Relaxed crystal structures

NaCaVO4 (Cmcm), relaxed in r2SCAN+rVV10:
{"group": "Cmcm", "cell": {"a": 5.847, "b": 9.22, "c": 7.1}, "sites": [["Ca", "4a", 0, 0, 0], ["V", "4c", 0, 0.3532, 0.25], ["Na", "4c", 0, 0.6803, 0.25], ["O", "8f", 0, 0.2471, 0.0569], ["O", "8g", 0.2402, 0.4644, 0.25]]}

LiBaVO4 (P63), relaxed in r2SCAN+rVV10:
{"group": "P6_3", "cell": {"a": 5.251, "c": 8.874}, "sites": [["Ba", "2a", 0, 0, 0], ["V", "2b", "1/3", "2/3", 0.2076], ["Li", "2b", "1/3", "2/3", 0.8054], ["O", "2b", "1/3", "2/3", 0.0159], ["O", "6c", 0.3153, 0.3468, 0.2634]]}

LiBaVO4 (Cc), relaxed in r2SCAN+rVV10:
{"group": "Cc", "cell": {"a": 5.288, "b": 9.064, "c": 8.773, "beta": 90}, "sites": [["Ba", "4a", 0, 0.0018, 0.01], ["V", "4a", 0.0429, 0.3549, 0.238], ["Li", "4a", 0.0377, 0.697, 0.3382], ["O", "4a", 0.1198, 0.3, 0.0576], ["O", "4a", 0.1794, 0.2394, 0.3666], ["O", "4a", 0.1836, 0.5241, 0.2601], ["O", "4a", 0.721, 0.369, 0.2604]]}

LiBaVO4 (I-4), relaxed in r2SCAN+rVV10:
{"group": "I-4", "cell": {"a": 5.497, "c": 7.051}, "sites": [["V", "2a", 0, 0, 0], ["Ba", "2b", 0, 0, 0.5], ["Li", "2c", 0, 0.5, 0.25], ["O", "8g", 0.138, 0.2116, 0.1418]]}

KMgVO4 (Cc), relaxed in r2SCAN+rVV10:
{"group": "Cc", "cell": {"a": 5.321, "b": 9.42, "c": 8.986, "beta": 89.22}, "sites": [["K", "4a", 0, 0.0017, 0.02], ["V", "4a", 0.0295, 0.3403, 0.2264], ["Mg", "4a", 0.0267, 0.6832, 0.3362], ["O", "4a", 0.1033, 0.3049, 0.0453], ["O", "4a", 0.1646, 0.2113, 0.3322], ["O", "4a", 0.1536, 0.503, 0.2681], ["O", "4a", 0.7104, 0.3426, 0.2509]]}

NaBaVO4 (Cc), relaxed in r2SCAN+rVV10:
{"group": "Cc", "cell": {"a": 5.635, "b": 9.365, "c": 8.592, "beta": 90.76}, "sites": [["Ba", "4a", 0, -0.0032, 0.02], ["V", "4a", 0.0526, 0.3603, 0.2574], ["Na", "4a", 0.0165, 0.7031, 0.3174], ["O", "4a", 0.1333, 0.2802, 0.0878], ["O", "4a", 0.148, 0.2597, 0.4102], ["O", "4a", 0.2211, 0.5136, 0.2653], ["O", "4a", 0.7541, 0.4013, 0.2674]]}

NaBaVO4 (P3m1), relaxed in r2SCAN+rVV10:
{"group": "P3m1", "cell": {"a": 5.731, "c": 7.412}, "sites": [["Na", "1a", 0, 0, 0], ["Ba", "1a", 0, 0, 0.4872], ["V", "1b", "1/3", "2/3", 0.2861], ["O", "1b", "1/3", "2/3", 0.516], ["Ba", "1b", "1/3", "2/3", 0.8561], ["V", "1c", "2/3", "1/3", 0.7049], ["O", "1c", "2/3", "1/3", 0.4772], ["Na", "1c", "2/3", "1/3", 0.1767], ["O", "3d", 0.1746, 0.8254, 0.1975], ["O", "3d", 0.8274, 0.1726, 0.7892]]}

LiSrVO4 (Cc), relaxed in r2SCAN+rVV10:
{"group": "Cc", "cell": {"a": 5.236, "b": 8.619, "c": 8.359, "beta": 89.89}, "sites": [["Sr", "4a", 0, -0.0052, 0.01], ["V", "4a", 0.0561, 0.3608, 0.2454], ["Li", "4a", 0.0438, 0.7062, 0.3392], ["O", "4a", 0.1451, 0.2846, 0.0655], ["O", "4a", 0.1853, 0.2516, 0.3937], ["O", "4a", 0.2133, 0.535, 0.2555], ["O", "4a", 0.7313, 0.3894, 0.2624]]}

LiSrVO4 (P63), relaxed in r2SCAN+rVV10:
{"group": "P6_3", "cell": {"a": 5.192, "c": 8.447}, "sites": [["Sr", "2a", 0, 0, 0], ["V", "2b", "1/3", "2/3", 0.2111], ["Li", "2b", "1/3", "2/3", 0.7972], ["O", "2b", "1/3", "2/3", 0.0122], ["O", "6c", 0.3003, 0.3349, 0.2673]]}

LiCaVO4 (Cc), relaxed in r2SCAN+rVV10:
{"group": "Cc", "cell": {"a": 5.178, "b": 8.293, "c": 7.94, "beta": 89.77}, "sites": [["Ca", "4a", 0, -0.0095, 0.01], ["V", "4a", 0.0599, 0.3618, 0.2483], ["Li", "4a", 0.0411, 0.7099, 0.3336], ["O", "4a", 0.1572, 0.2727, 0.0661], ["O", "4a", 0.1814, 0.2523, 0.4097], ["O", "4a", 0.2335, 0.5382, 0.2534], ["O", "4a", 0.7331, 0.4032, 0.2605]]}

LiSrVO4 (I-4), relaxed in r2SCAN+rVV10:
{"group": "I-4", "cell": {"a": 5.326, "c": 6.64}, "sites": [["V", "2a", 0, 0, 0], ["Sr", "2b", 0, 0, 0.5], ["Li", "2c", 0, 0.5, 0.25], ["O", "8g", 0.1618, 0.2058, 0.1495]]}

LiSrVO4 (P21), relaxed in r2SCAN+rVV10:
{"group": "P2_1", "cell": {"a": 5.25, "b": 8.588, "c": 5.354, "beta": 129.49}, "sites": [["Sr", "2a", 1.022, 0.015, -0.0107], ["V", "2a", 0.3785, 0.246, 0.7615], ["Li", "2a", 0.6753, 0.3394, 0.4036], ["O", "2a", 0.3346, 0.0602, 0.6312], ["O", "2a", 0.4022, 0.383, 0.5449], ["O", "2a", 0.759, 0.2525, 0.1293], ["O", "2a", 0.099, 0.282, 0.8266]]}
